Relaxed crystal structures

CaIrO3 (P21/c), relaxed in r2SCAN:
{"group": "P2_1/c", "cell": {"a": 8.703, "b": 4.908, "c": 5.566, "beta": 92.09}, "sites": [["Ca", "4e", 0.3664, 0.4822, 0.2769], ["Ir", "4e", 0.1378, 0.0089, 0.1844], ["O", "4e", 0.0774, 0.6674, 0.3651], ["O", "4e", 0.2039, 0.3152, 0.9898], ["O", "4e", 0.3718, 0.9295, 0.1907]]}

CaIrO3 (P21/c), relaxed in r2SCAN:
{"group": "P2_1/c", "cell": {"a": 13.755, "b": 4.816, "c": 5.424, "beta": 94.64}, "sites": [["Ca", "4e", 0.3306, 0.4915, 0.4958], ["Ca", "2d", 0.5, 0, 0.5], ["Ir", "2a", 0, 0, 0], ["Ir", "4e", 0.1801, 0.0092, 0.3919], ["O", "4e", 0.0452, 0.3376, 0.8291], ["O", "4e", 0.1344, 0.6731, 0.5709], ["O", "4e", 0.2243, 0.3146, 0.2022], ["O", "4e", 0.3336, 0.9459, 0.4223], ["O", "2b", 0.5, 0, 0]]}

CaIrO3 (C2/m), relaxed in r2SCAN:
{"group": "C2/m", "cell": {"a": 9.801, "b": 3.193, "c": 15.933, "beta": 104.61}, "sites": [["Ca", "4i", 0.0336, 0, 0.1915], ["Ca", "4i", 0.6273, 0, 0.4191], ["Ir", "4i", 0.2352, 0, 0.0807], ["Ir", "4i", 0.3274, 0, 0.3151], ["O", "4i", 0.8467, 0, 0.0507], ["O", "4i", 0.6287, 0, 0.1049], ["O", "4i", 0.365, 0, 0.1981], ["O", "4i", 0.9635, 0, 0.3424], ["O", "4i", 0.6941, 0, 0.2862], ["O", "4i", 0.3046, 0, 0.4342]]}

CaIrO3 (C2/m), relaxed in r2SCAN:
{"group": "C2/m", "cell": {"a": 9.852, "b": 3.205, "c": 24.215, "beta": 102.06}, "sites": [["Ca", "4i", 0.2553, 0, 0.1715], ["Ca", "4i", 0.6399, 0, 0.2788], ["Ca", "4i", 0.2114, 0, 0.4253], ["Ir", "2a", 0, 0, 0], ["Ir", "4i", 0.4777, 0, 0.1094], ["Ir", "4i", 0.4167, 0, 0.3459], ["Ir", "2d", 0, 0.5, 0.5], ["O", "4i", 0.4059, 0, 0.0264], ["O", "4i", 0.0823, 0, 0.0851], ["O", "4i", 0.8746, 0, 0.1289], ["O", "4i", 0.5997, 0, 0.1846], ["O", "4i", 0.3048, 0, 0.2686], ["O", "4i", 0.0316, 0, 0.3284], ["O", "4i", 0.8055, 0, 0.3643], ["O", "4i", 0.5394, 0, 0.4223], ["O", "4i", 0.8679, 0, 0.4852]]}
